Relaxed surfaces of Zr5AlSn2 (I4/mcm)

Miller indices refer to the conventional cell with roughly a = 11.1 Å, c = 5.5 Å. A slab's termination, or an adsorbate's site, needn't be the most stable one. Unless it was free, the lattice is the bulk crystal's, which may come from another functional.

A (110) slab (4 Al, 8 Sn and 20 Zr atoms), relaxed in PBEsol with the first 11 atoms held:
32
Lattice="5.4511 0 0 2.7255 7.8794 0 0 0 29.1211" pbc="T T F"
Zr 5.451 1.091 12.104
Zr 5.451 6.789 12.104
Sn 2.726 1.355 13.742
Zr 1.363 3.94 13.742
Zr 4.088 3.94 13.742
Sn 2.726 6.524 13.742
Zr 5.451 1.091 15.379
Zr 5.451 6.789 15.379
Sn 5.451 3.94 16.326
Zr 2.726 2.302 16.591
Zr 2.726 5.577 16.591
Zr 2.726 0.963 7.654
Zr 2.726 6.916 7.654
Sn 2.726 3.94 8.115
Zr 5.451 2.205 8.705
Zr 5.451 5.674 8.705
Al 1.363 0 9.885
Al 4.088 0 9.885
Zr 2.726 2.331 10.821
Zr 2.726 5.548 10.821
Sn 5.451 3.94 11.123
Al 1.363 0 17.726
Al 4.088 0 17.726
Zr 5.451 2.321 18.78
Zr 5.451 5.558 18.78
Sn 2.726 3.94 18.99
Zr 2.726 1.121 20.088
Zr 2.726 6.759 20.088
Zr 4.137 3.94 21.461
Zr 6.765 3.94 21.461
Sn 5.451 1.353 21.599
Sn 5.451 6.527 21.599

A (100) slab (4 Al, 8 Sn and 20 Zr atoms), relaxed in PBEsol:
32
Lattice="5.4511 0 0 0 11.1431 0 0 0 25.3699" pbc="T T F"
Zr 0 0.67 7.774
Zr 2.726 10.474 7.774
Sn 0 3.51 8.066
Sn 2.726 7.633 8.066
Zr 2.726 2.305 8.931
Zr 0 8.838 8.931
Zr 1.363 5.572 9.695
Zr 4.088 5.572 9.695
Al 1.363 0 10.104
Al 4.088 0 10.104
Zr 0 2.375 10.862
Zr 2.726 8.768 10.862
Sn 2.726 3.77 11.581
Sn 0 7.373 11.581
Zr 2.726 0.888 12.444
Zr 0 10.255 12.444
Zr 0 4.684 12.926
Zr 2.726 6.459 12.926
Sn 0 1.801 13.789
Sn 2.726 9.342 13.789
Zr 2.726 3.196 14.508
Zr 0 7.947 14.508
Al 1.363 5.572 15.265
Al 4.088 5.572 15.265
Zr 1.363 0 15.675
Zr 4.088 0 15.675
Zr 0 3.266 16.439
Zr 2.726 7.877 16.439
Sn 2.726 2.062 17.304
Sn 0 9.081 17.304
Zr 2.726 4.902 17.596
Zr 0 6.241 17.596

A (101) slab (6 Al, 12 Sn and 30 Zr atoms), relaxed in PBEsol:
48
Lattice="8.3374 0 0 0.891 8.2897 0 0 0 28.9371" pbc="T T F"
Zr 3.955 0.226 7.809
Sn 8.805 5.479 7.988
Al 1.355 1.167 8.335
Zr 5.933 5.524 8.305
Zr 2.797 3.702 8.385
Zr 7.898 8.254 8.607
Sn 5.514 2.508 8.684
Zr 2.841 6.744 9.248
Zr 8.183 3.103 9.816
Sn 5.502 7.372 10.481
Zr 3.07 1.618 10.609
Zr 5.023 4.526 10.739
Al 0.443 0.4 10.793
Zr 8.183 6.217 10.97
Sn 2.117 4.399 11.28
Zr 6.183 1.283 11.607
Zr 3.045 7.023 12.433
Sn 7.059 3.889 12.785
Zr 1.037 2.066 13.072
Zr 4.171 3.748 13.237
Al 8.775 7.888 13.248
Zr 6.156 6.684 13.439
Sn 3.733 0.902 13.652
Zr 1.019 5.174 14.125
Zr 6.427 1.515 14.812
Sn 3.713 5.787 15.285
Zr 1.291 0.005 15.498
Zr 3.275 2.941 15.7
Al 7.9 7.091 15.689
Zr 6.41 4.623 15.865
Sn 0.387 2.8 16.152
Zr 5.292 7.955 16.504
Zr 1.264 5.406 17.33
Sn 5.329 2.29 17.657
Zr 7.601 0.472 17.967
Al 7.004 6.289 18.144
Zr 2.424 2.163 18.198
Zr 4.377 5.071 18.328
Sn 2.835 7.606 18.456
Zr 7.601 3.586 19.121
Zr 5.496 8.235 19.69
Sn 1.933 4.181 20.253
Zr 8.777 6.725 20.33
Zr 1.514 1.165 20.632
Zr 4.649 2.987 20.552
Al 6.092 5.522 20.602
Sn 6.979 1.21 20.949
Zr 3.491 6.463 21.128

A (001) slab (8 Al, 16 Sn and 40 Zr atoms), relaxed in PBEsol:
64
Lattice="11.1431 0 0 0 11.1431 0 0 0 25.9022" pbc="T T F"
Zr 0 5.572 7.588
Al 0 0 7.653
Sn 7.408 1.835 8.761
Sn 1.87 3.708 8.808
Sn 9.273 7.435 8.808
Sn 3.735 9.308 8.761
Zr 2.378 0.833 8.951
Zr 10.31 2.44 8.961
Zr 0.834 8.704 8.961
Zr 8.766 10.31 8.951
Zr 4.725 3.148 9.051
Zr 8.068 4.718 9.053
Zr 3.075 6.425 9.053
Zr 6.418 7.995 9.051
Zr 5.572 0 10.004
Zr 0 5.572 10.193
Al 5.572 5.572 10.166
Al 0 0 10.267
Zr 6.42 3.169 11.533
Zr 4.723 7.974 11.533
Zr 8.746 0.854 11.565
Sn 3.772 1.779 11.595
Zr 0.883 2.373 11.6
Zr 3.193 4.703 11.569
Zr 7.95 6.44 11.569
Zr 10.26 8.77 11.6
Sn 7.371 9.364 11.595
Zr 2.397 10.289 11.565
Sn 9.329 3.73 11.668
Sn 1.814 7.413 11.668
Zr 5.572 0 12.949
Al 5.572 5.572 12.929
Al 0 0 12.973
Zr 0 5.572 12.953
Sn 7.385 1.842 14.234
Sn 3.758 9.301 14.234
Zr 2.378 0.868 14.333
Zr 4.688 3.198 14.303
Sn 1.8 3.793 14.307
Zr 7.968 4.718 14.337
Zr 3.175 6.426 14.337
Sn 9.343 7.35 14.307
Zr 6.455 7.945 14.303
Zr 8.765 10.275 14.333
Zr 10.295 2.403 14.369
Zr 0.848 8.74 14.369
Al 5.572 5.572 15.635
Al 0 0 15.737
Zr 5.572 0 15.709
Zr 0 5.572 15.899
Zr 8.646 0.853 16.849
Zr 2.497 10.29 16.849
Zr 0.846 2.423 16.851
Zr 6.405 3.132 16.941
Zr 4.738 8.011 16.941
Zr 10.297 8.72 16.851
Zr 3.194 4.738 16.951
Zr 7.949 6.405 16.951
Sn 3.702 1.863 17.094
Sn 9.307 3.736 17.141
Sn 1.836 7.407 17.141
Sn 7.441 9.28 17.094
Al 5.572 5.572 18.249
Zr 5.572 0 18.315

A (211) slab (6 Al, 12 Sn and 30 Zr atoms), relaxed in PBEsol:
48
Lattice="8.3374 0 0 -2.673 11.0362 0 0 0 25.5811" pbc="T T F"
Zr 5.926 4.475 7.821
Zr -0.069 9.415 7.945
Zr 5.398 7.707 8.04
Al -0.38 6.515 8.21
Zr 4.976 0.932 8.256
Sn 2.079 1.334 8.487
Sn 2.819 9.287 8.941
Sn 3.604 5.7 9.113
Zr 1.027 4.202 9.247
Zr 5.54 10.551 9.196
Sn 7.036 2.472 9.657
Zr 4.134 2.831 9.976
Al -1.281 8.308 10.163
Zr 6.376 5.534 10.446
Zr 1.333 7.199 10.457
Zr 0.445 10.541 10.691
Zr 4.384 7.963 11.166
Zr 6.178 0.235 11.391
Zr 1.006 1.918 11.399
Zr 3.262 4.617 11.826
Al -2.191 10.129 11.933
Sn 0.393 4.944 12.202
Sn 3.71 1.862 12.729
Zr 6.405 3.208 12.676
Zr -0.741 7.828 12.905
Sn 1.955 9.174 12.852
Sn 5.271 6.092 13.379
Al 7.855 0.907 13.648
Zr 2.402 6.419 13.755
Zr 4.658 9.118 14.182
Zr -0.513 10.801 14.19
Zr 1.281 3.073 14.415
Zr 5.22 0.495 14.89
Zr 4.331 3.837 15.124
Zr -0.712 5.502 15.135
Al 6.946 2.728 15.418
Zr 1.53 8.205 15.605
Sn -1.372 8.564 15.924
Zr 4.638 6.835 16.334
Zr 0.124 0.485 16.385
Sn 2.06 5.336 16.468
Sn 2.846 1.749 16.64
Sn 3.586 9.702 17.094
Zr 0.688 10.104 17.325
Al 6.044 4.521 17.371
Zr 0.267 3.329 17.541
Zr 5.733 1.621 17.636
Zr -0.262 6.561 17.76

A (321) slab (8 Al, 16 Sn and 40 Zr atoms), relaxed in PBEsol:
64
Lattice="8.3374 0 0 3.8825 15.0981 0 0 0 24.786" pbc="T T F"
Sn 3.626 4.818 7.521
Al 6.991 7.281 7.741
Sn 2.055 0.281 7.903
Zr 8.813 14.9 7.859
Zr 8.641 9.565 8.035
Zr 1.168 3.295 8.09
Zr 6.504 12.335 8.051
Zr 9.578 6.389 8.447
Zr 3.535 10.684 8.592
Sn 7.001 1.741 8.706
Zr 6.37 4.758 8.81
Zr 4.092 2.139 8.976
Zr 4.315 7.306 8.968
Al 6.088 9.595 9.009
Sn 9.39 12.394 8.958
Zr 3.741 13.803 9.02
Sn 10.309 8.866 10.207
Zr 3.248 4.25 10.41
Zr 7.016 14.101 10.44
Zr 7.612 7.649 10.513
Al 5.262 11.819 10.474
Zr 0.993 1.531 10.59
Sn 8.676 4.643 10.687
Zr 10.071 14.989 10.937
Zr 7.868 10.784 11.005
Zr 6.35 3.083 11.516
Sn 5.274 6.071 11.494
Zr 4.64 9.193 11.45
Zr 10.949 11.723 11.509
Zr 2.375 6.446 11.717
Al 4.382 14.012 11.776
Sn 3.686 1.766 11.906
Sn 8.534 13.332 12.88
Al 7.838 1.086 13.01
Zr 9.845 8.652 13.069
Zr 1.271 3.375 13.277
Zr 7.58 5.905 13.336
Sn 6.946 9.027 13.292
Zr 5.87 12.015 13.27
Zr 2.149 0.109 13.849
Zr 4.352 4.314 13.781
Sn 3.543 10.455 14.099
Zr 11.227 13.568 14.196
Zr 5.204 0.998 14.346
Al 6.958 3.279 14.312
Zr 4.608 7.449 14.273
Zr 8.972 10.848 14.376
Sn 1.911 6.232 14.579
Zr 8.479 1.295 15.766
Sn 2.83 2.704 15.828
Al 6.132 5.503 15.777
Zr 7.905 7.792 15.818
Zr 8.128 12.959 15.81
Zr 5.85 10.34 15.976
Sn 5.219 13.357 16.08
Zr 8.685 4.414 16.194
Zr 2.641 8.709 16.339
Zr 5.716 2.763 16.735
Zr 11.052 11.803 16.696
Zr 3.579 5.533 16.751
Zr 3.407 0.199 16.927
Sn 10.165 14.817 16.883
Al 5.229 7.817 17.045
Sn 8.594 10.28 17.265

A (411) slab (10 Al, 20 Sn and 50 Zr atoms), relaxed in PBEsol:
80
Lattice="11.3552 0 0 1.5423 12.3087 0 0 0 26.0624" pbc="T T F"
Zr 7.75 0.546 7.647
Al 8.441 7.014 7.653
Zr 3.55 8.93 7.745
Sn 11.997 9.824 7.653
Sn 2.943 1.774 8.139
Zr 5.809 5.897 8.11
Sn 10.316 1.781 8.169
Zr 6.269 11.587 8.191
Zr 0.82 4.062 8.294
Zr 8.512 4.268 8.284
Sn 2.677 6.347 8.485
Zr 9.044 9.832 8.468
Zr 2.71 11.797 8.458
Zr 5.841 2.49 8.731
Al 6.41 8.691 8.684
Zr 11.061 7.131 8.894
Zr 3.746 3.927 9.938
Al 4.502 10.158 10.027
Zr 11.274 11.744 9.967
Sn 6.667 0.136 10.229
Zr 1.881 8.925 10.34
Zr 0.764 2.075 10.537
Zr 8.162 7.083 10.45
Sn 6.488 4.632 10.637
Sn 10.271 4.755 10.603
Zr 4.697 7.316 10.58
Zr 8.608 2.316 10.749
Zr 3.603 0.483 10.832
Zr 1.724 5.422 11.126
Sn 10.137 9.271 11.083
Zr 7.044 9.967 11.299
Al 2.537 11.589 11.271
Zr 5.814 2.307 12.34
Al 10.374 0.732 12.442
Zr 11.135 6.888 12.387
Sn 2.751 3.065 12.552
Zr 9.326 11.774 12.844
Zr 4.276 9.969 12.914
Zr 8.189 4.999 12.988
Sn 2.57 7.571 13.003
Zr 4.696 5.246 13.149
Sn 6.403 7.644 13.06
Zr 12.139 10.216 13.075
Zr 11.002 3.441 13.218
Sn 6.222 12.15 13.51
Al 8.412 2.174 13.62
Zr 1.616 0.599 13.722
Zr 9.193 8.327 13.675
Al 6.436 3.626 14.792
Zr 1.929 5.248 14.764
Zr 7.249 9.793 14.936
Sn 10.19 5.943 14.98
Zr 3.827 2.423 15.23
Zr 10.177 0.59 15.313
Sn 2.484 10.583 15.425
Zr 6.666 0.83 15.525
Zr 4.275 7.898 15.483
Sn 10.056 10.46 15.459
Zr 12.165 8.132 15.612
Zr 7.091 6.29 15.722
Sn 0.763 2.77 15.833
Al 4.47 5.057 16.035
Zr 9.054 3.471 16.095
Zr 5.226 11.287 16.124
Zr 9.266 8.083 17.169
Zr 1.589 0.416 17.332
Al 2.562 6.524 17.379
Zr 6.263 3.418 17.605
Zr 11.283 5.382 17.594
Sn 6.295 8.867 17.578
Zr 11.815 10.947 17.779
Zr 8.153 11.153 17.768
Sn 4.488 1.131 17.923
Sn 8.47 1.125 17.893
Zr 2.703 3.627 17.872
Zr 3.163 9.318 17.953
Zr 5.422 6.285 18.317
Zr 11.036 2.36 18.415
Sn 8.33 5.39 18.41
Al 11.886 8.2 18.409

A (112) slab (8 Al, 16 Sn and 40 Zr atoms), relaxed in PBEsol:
64
Lattice="8.3374 0 0 0 15.7587 0 0 0 26.0164" pbc="T T F"
Zr 0.593 10.403 7.874
Zr 0.593 13.235 7.874
Zr 6.13 11.819 8.038
Sn 3.119 11.819 8.274
Zr 4.01 9.088 8.883
Zr 4.01 14.55 8.883
Sn 5.54 1.304 9.147
Sn 5.54 6.576 9.147
Al 1.302 7.984 9.122
Al 1.302 15.654 9.122
Zr 6.981 9.051 9.786
Zr 6.981 14.587 9.786
Zr 8.209 2.235 10.092
Zr 8.209 5.645 10.092
Zr 5.173 3.94 10.191
Sn 7.894 11.819 10.312
Zr 5.017 11.819 10.549
Sn 2.182 3.94 10.715
Zr 1.97 10.202 10.847
Zr 1.97 13.436 10.847
Zr 3.064 1.091 11
Zr 3.064 6.788 11
Al 0.455 7.917 11.709
Al 0.455 15.721 11.709
Sn 4.612 9.214 11.899
Sn 4.612 14.424 11.899
Zr 6.201 1.116 12.218
Zr 6.201 6.763 12.218
Sn 7.041 3.94 12.431
Zr 4.183 3.94 12.844
Zr 7.325 10.169 12.812
Zr 7.325 13.469 12.812
Zr 1.012 2.29 13.204
Zr 1.012 5.59 13.204
Zr 4.155 11.819 13.173
Sn 1.296 11.819 13.586
Zr 2.137 8.995 13.798
Zr 2.137 14.643 13.798
Sn 3.725 1.335 14.118
Sn 3.725 6.545 14.118
Al 7.883 0.038 14.307
Al 7.883 7.842 14.307
Zr 5.273 8.971 15.016
Zr 5.273 14.667 15.016
Zr 6.367 2.323 15.169
Zr 6.367 5.556 15.169
Sn 6.155 11.819 15.301
Zr 3.32 3.94 15.468
Sn 0.444 3.94 15.704
Zr 3.165 11.819 15.825
Zr 0.128 10.114 15.924
Zr 0.128 13.524 15.924
Zr 1.357 1.171 16.231
Zr 1.357 6.708 16.231
Al 7.036 0.105 16.894
Al 7.036 7.775 16.894
Sn 2.798 9.183 16.869
Sn 2.798 14.455 16.869
Zr 4.327 1.209 17.134
Zr 4.327 6.67 17.134
Sn 5.219 3.94 17.742
Zr 2.207 3.94 17.979
Zr 7.744 2.524 18.142
Zr 7.744 5.356 18.142

A (111) slab (10 Al, 20 Sn and 50 Zr atoms), relaxed in PBEsol:
80
Lattice="12.405 0 0 -2.3954 12.1715 0 0 0 26.2072" pbc="T T F"
Sn 5.781 7.443 7.662
Sn 4.509 11.613 8.293
Zr 10.801 4.553 8.471
Zr 5.235 4.696 8.55
Zr 0.244 6.791 8.476
Zr 7.075 9.876 8.523
Zr 1.412 -0.001 8.583
Zr 1.8 3.65 8.639
Al 7.983 3.632 8.61
Al 0.616 9.716 8.556
Zr 3.479 8.888 8.84
Sn 3.955 1.837 8.853
Zr 9.291 1.035 8.997
Zr 8.131 6.465 9.126
Zr 10.294 9.027 9.157
Sn 11.948 2.113 9.707
Sn 2.832 6.145 9.787
Zr 6.597 1.76 10.321
Zr 2.191 11.43 10.262
Sn 10.656 6.531 10.679
Zr 5.464 7.137 10.714
Zr 9.072 11.515 10.658
Zr 5.619 10.694 10.823
Zr 0.548 4.639 10.889
Al 6.799 4.601 10.883
Al -0.557 10.695 10.871
Zr 9.562 3.765 11.035
Zr 0.743 8.154 11.041
Sn 7.852 8.848 11.159
Zr 1.964 1.384 11.262
Zr 4.022 3.895 11.297
Sn 3.374 9.187 11.937
Sn 9.032 1.016 12.013
Zr 10.432 8.884 12.635
Sn 4.54 1.359 12.731
Zr 8.291 6.332 12.653
Zr 11.639 2.065 12.9
Zr 2.806 6.473 12.941
Zr 4.385 11.689 13.031
Al 5.552 5.549 13.12
Al -1.744 11.723 13.088
Zr -0.578 5.583 13.177
Zr 6.968 3.036 13.308
Zr 1.001 10.799 13.266
Sn 1.663 3.741 13.476
Zr 5.78 8.388 13.572
Zr 7.921 10.94 13.554
Sn 9.576 4.085 14.195
Sn 0.433 8.085 14.27
Zr 2.18 1.206 14.91
Zr 4.238 3.717 14.946
Sn 8.36 8.424 15.049
Zr 9.046 1.336 15.172
Zr 3.064 9.118 15.166
Zr 5.654 0.462 15.318
Al 11.808 0.5 15.324
Al 4.364 6.577 15.336
Zr 10.593 6.579 15.384
Zr 7.14 5.758 15.55
Zr -1.657 10.135 15.493
Sn 5.556 10.741 15.529
Zr -0.395 3.341 15.886
Zr 1.616 5.842 15.945
Sn 0.975 11.128 16.42
Sn 6.659 2.987 16.5
Zr 5.918 8.245 17.05
Zr 8.082 10.807 17.081
Zr 9.316 4.066 17.211
Sn 2.248 3.264 17.354
Zr 0.328 8.384 17.367
Zr 4.402 1.451 17.568
Al 10.624 1.468 17.597
Zr 4.79 5.102 17.625
Zr 0.967 0.405 17.657
Zr 7.807 0.548 17.736
Zr 9.137 7.396 17.684
Al 3.191 7.556 17.651
Zr 3.563 10.482 17.731
Sn -0.702 5.659 17.914
Sn 10.431 9.829 18.545

A (301) slab (8 Al, 16 Sn and 40 Zr atoms), relaxed in PBEsol with the first 24 atoms held:
64
Lattice="11.1431 0 0 5.5716 9.8944 0 0 0 27.0181" pbc="T T F"
Sn 12.971 6.419 11.421
Sn 14.887 9.75 11.372
Zr 12 9.428 11.844
Zr 7.971 2.655 12.104
Al 5.572 4.264 12.164
Zr 11.143 4.264 12.164
Zr 7.971 5.872 12.223
Zr 6.428 8.993 12.483
Sn 1.827 2.108 12.907
Sn 9.316 8.671 12.956
Zr 4.715 1.786 13.379
Zr 3.172 4.907 13.639
Al 5.572 6.516 13.699
Zr 11.143 6.516 13.699
Zr 14.316 8.124 13.758
Zr 10.287 1.351 14.018
Sn 9.316 4.361 14.441
Sn 7.399 1.029 14.491
Zr 6.428 4.039 14.914
Zr 7.971 7.16 15.174
Al 5.572 8.768 15.233
Zr 11.143 8.768 15.233
Zr 2.399 0.482 15.293
Zr 12 3.603 15.553
Zr 5.87 7.251 7.585
Al 11.072 7.335 7.617
Zr 8.64 6.002 7.744
Zr 8.61 9.002 7.742
Zr 4.608 2.356 8.12
Sn 1.793 1.941 8.264
Sn 3.796 5.339 8.256
Zr 12.014 4.866 8.848
Zr 13.584 8.007 9.03
Zr 5.493 9.612 9.035
Al 11.204 9.664 9.034
Zr 8.006 1.474 9.202
Zr 6.415 4.548 9.485
Sn 9.297 4.182 9.914
Sn 7.371 7.593 9.964
Zr 10.296 7.183 10.325
Zr 3.21 0.423 10.514
Zr 11.153 1.971 10.605
Zr 3.184 3.63 10.642
Al 5.606 2.007 10.667
Zr 4.714 6.768 10.94
Sn 12.995 6.602 15.916
Sn 3.757 3.304 16.013
Zr 4.74 6.275 16.414
Al 11.161 1.146 16.743
Zr 5.528 1.152 16.74
Zr 14.333 9.41 16.694
Zr 8.74 2.803 16.978
Zr 10.359 5.857 17.082
Sn 7.396 5.471 17.52
Sn 9.308 8.77 17.557
Zr 6.412 8.536 17.898
Zr 2.512 1.699 18.159
Zr 5.416 3.582 18.345
Zr 13.509 4.981 18.253
Al 11.213 3.293 18.369
Zr 12.165 8.172 18.384
Sn 7.251 1.177 19.042
Sn 15.03 7.53 19.08
Zr 10.032 0.657 19.225

A (210) slab (10 Al, 20 Sn and 50 Zr atoms), relaxed in PBEsol:
80
Lattice="5.4511 0 0 0 24.9167 0 0 0 26.6012" pbc="T T F"
Sn 0 20.092 7.543
Zr 2.726 10.799 7.869
Zr 2.726 13.983 7.922
Sn 0 0.777 8.101
Sn 0 9.1 8.053
Zr 2.726 2.421 8.173
Al 1.386 5.041 8.32
Al 4.065 5.041 8.32
Zr 1.335 17.621 8.411
Zr 4.116 17.621 8.411
Zr 0 12.102 8.5
Zr 0 22.798 8.492
Zr 2.726 7.705 8.613
Zr 2.726 20.763 8.894
Sn 0 15.057 8.994
Zr 2.726 24.193 9.145
Zr 0 3.14 9.985
Zr 0 6.803 10.075
Sn 2.726 12.445 10.253
Zr 0 19.902 10.567
Zr 1.352 9.91 10.684
Zr 4.1 9.91 10.684
Zr 2.726 15.345 10.69
Zr 2.726 4.6 10.826
Sn 2.726 18.399 10.769
Sn 2.726 1.608 10.892
Al 1.371 22.407 10.916
Al 4.08 22.407 10.916
Zr 0 0.032 11.117
Zr 0 13.237 11.437
Sn 2.726 7.479 11.545
Zr 0 16.833 11.54
Sn 0 4.939 12.438
Zr 2.726 20.607 12.699
Zr 2.726 24.198 12.726
Zr 2.726 12.434 13.103
Zr 0 7.807 13.157
Sn 0 10.796 13.165
Zr 1.36 2.492 13.301
Zr 4.092 2.492 13.301
Al 1.366 14.95 13.301
Al 4.085 14.95 13.301
Sn 0 19.104 13.436
Zr 0 22.093 13.444
Zr 2.726 17.466 13.498
Zr 2.726 5.702 13.875
Zr 2.726 9.293 13.903
Sn 0 0.044 14.163
Zr 0 13.067 15.061
Sn 2.726 22.421 15.056
Zr 0 16.663 15.164
Zr 0 4.951 15.485
Sn 2.726 3.376 15.709
Al 1.371 7.493 15.686
Al 4.08 7.493 15.686
Zr 2.726 0.383 15.775
Sn 2.726 11.501 15.832
Zr 2.726 14.555 15.911
Zr 1.352 19.991 15.917
Zr 4.1 19.991 15.917
Zr 0 9.998 16.034
Sn 2.726 17.455 16.348
Zr 0 23.097 16.526
Zr 0 1.844 16.617
Zr 2.726 5.707 17.456
Sn 0 14.843 17.607
Zr 2.726 9.137 17.707
Zr 2.726 22.195 17.988
Zr 0 7.102 18.11
Zr 0 17.798 18.101
Zr 1.335 12.279 18.19
Zr 4.116 12.279 18.19
Al 1.386 24.859 18.281
Al 4.065 24.859 18.281
Zr 2.726 2.562 18.429
Sn 0 4.207 18.5
Sn 0 20.8 18.548
Zr 2.726 15.917 18.679
Zr 2.726 19.101 18.732
Sn 0 9.808 19.059

A (310) slab (6 Al, 12 Sn and 30 Zr atoms), relaxed in PBEsol with the first 16 atoms held:
48
Lattice="5.4511 0 0 2.7255 17.6188 0 0 0 25.0755" pbc="T T F"
Zr 2.726 2.547 11.024
Al 1.363 0 11.078
Al 4.088 0 11.078
Zr 5.451 15.072 11.131
Sn 2.726 13.489 11.627
Sn 2.726 7.597 11.684
Zr 2.726 10.517 12.054
Zr 5.451 2.005 12.649
Zr 5.451 12.142 12.596
Zr 1.363 5.286 12.839
Zr 4.088 5.286 12.839
Zr 5.451 8.566 13.03
Zr 2.726 16.048 13.083
Zr 2.726 0.054 13.624
Sn 2.726 2.974 13.995
Sn 5.451 14.701 14.052
Al 1.356 7.166 7.597
Al 4.095 7.166 7.597
Zr 5.451 9.761 7.711
Zr 5.451 4.546 7.762
Sn 2.726 2.847 7.925
Sn 5.451 14.752 8.145
Zr 5.451 17.596 8.633
Zr 5.451 1.576 9.138
Zr 2.726 9.195 9.133
Zr 4.096 12.342 9.286
Zr 6.806 12.342 9.286
Zr 2.726 15.646 9.412
Zr 2.726 5.455 9.491
Zr 5.451 7.124 10.114
Sn 5.451 10.065 10.544
Sn 5.451 4.12 10.556
Zr 2.726 8.027 14.639
Al 4.103 10.601 14.585
Al 6.8 10.601 14.585
Zr 2.726 13.152 14.555
Sn 5.451 6.444 15.219
Sn 5.451 0.534 15.31
Zr 5.451 3.499 15.421
Zr 2.726 5.151 16.021
Zr 5.451 12.581 16.296
Zr 4.083 15.761 16.325
Zr 6.819 15.761 16.325
Zr 2.726 1.519 16.379
Zr 5.451 9.03 16.573
Zr 2.726 10.617 17.032
Sn 2.726 7.782 17.588
Sn 2.726 13.443 17.555

A (110) slab (8 Al, 16 Sn and 40 Zr atoms), relaxed in PBEsol:
64
Lattice="5.4511 0 0 0 15.7587 0 0 0 30.7587" pbc="T T F"
Sn 0 1.303 7.588
Sn 0 6.576 7.588
Zr 1.301 3.94 7.74
Zr 4.15 3.94 7.74
Zr 2.726 1.068 9.071
Zr 2.726 6.811 9.071
Zr 0 8.908 9.282
Zr 0 14.73 9.282
Sn 0 11.819 9.731
Sn 2.726 3.94 10.206
Zr 2.726 10.056 10.323
Zr 2.726 13.582 10.323
Zr 0 2.343 10.422
Zr 0 5.536 10.422
Al 1.376 0.06 11.475
Al 4.075 0.06 11.475
Al 1.376 7.819 11.475
Al 4.075 7.819 11.475
Zr 0 10.192 12.393
Zr 0 13.446 12.393
Zr 2.726 2.317 12.648
Zr 2.726 5.562 12.648
Sn 2.726 11.819 12.679
Sn 0 3.94 12.898
Zr 2.726 8.959 13.737
Zr 2.726 14.679 13.737
Zr 0 1.123 13.785
Zr 0 6.757 13.785
Sn 0 9.244 15.297
Zr 1.365 11.819 15.264
Zr 4.086 11.819 15.264
Sn 0 14.394 15.297
Sn 2.726 1.365 15.461
Zr 1.36 3.94 15.495
Zr 4.091 3.94 15.495
Sn 2.726 6.515 15.461
Zr 0 1.079 17.022
Zr 0 6.8 17.022
Zr 2.726 9.002 16.973
Zr 2.726 14.636 16.973
Sn 2.726 11.819 17.861
Sn 0 3.94 18.079
Zr 0 10.197 18.11
Zr 0 13.442 18.11
Zr 2.726 2.313 18.366
Zr 2.726 5.567 18.366
Al 1.349 7.939 19.284
Al 4.102 7.939 19.284
Al 1.349 15.699 19.284
Al 4.102 15.699 19.284
Zr 2.726 10.222 20.337
Zr 2.726 13.416 20.337
Zr 0 2.177 20.436
Zr 0 5.702 20.436
Sn 0 11.819 20.553
Sn 2.726 3.94 21.027
Zr 2.726 1.029 21.476
Zr 2.726 6.851 21.476
Zr 0 8.947 21.688
Zr 0 14.691 21.688
Zr 1.424 11.819 23.018
Zr 4.027 11.819 23.018
Sn 2.726 9.183 23.171
Sn 2.726 14.455 23.171
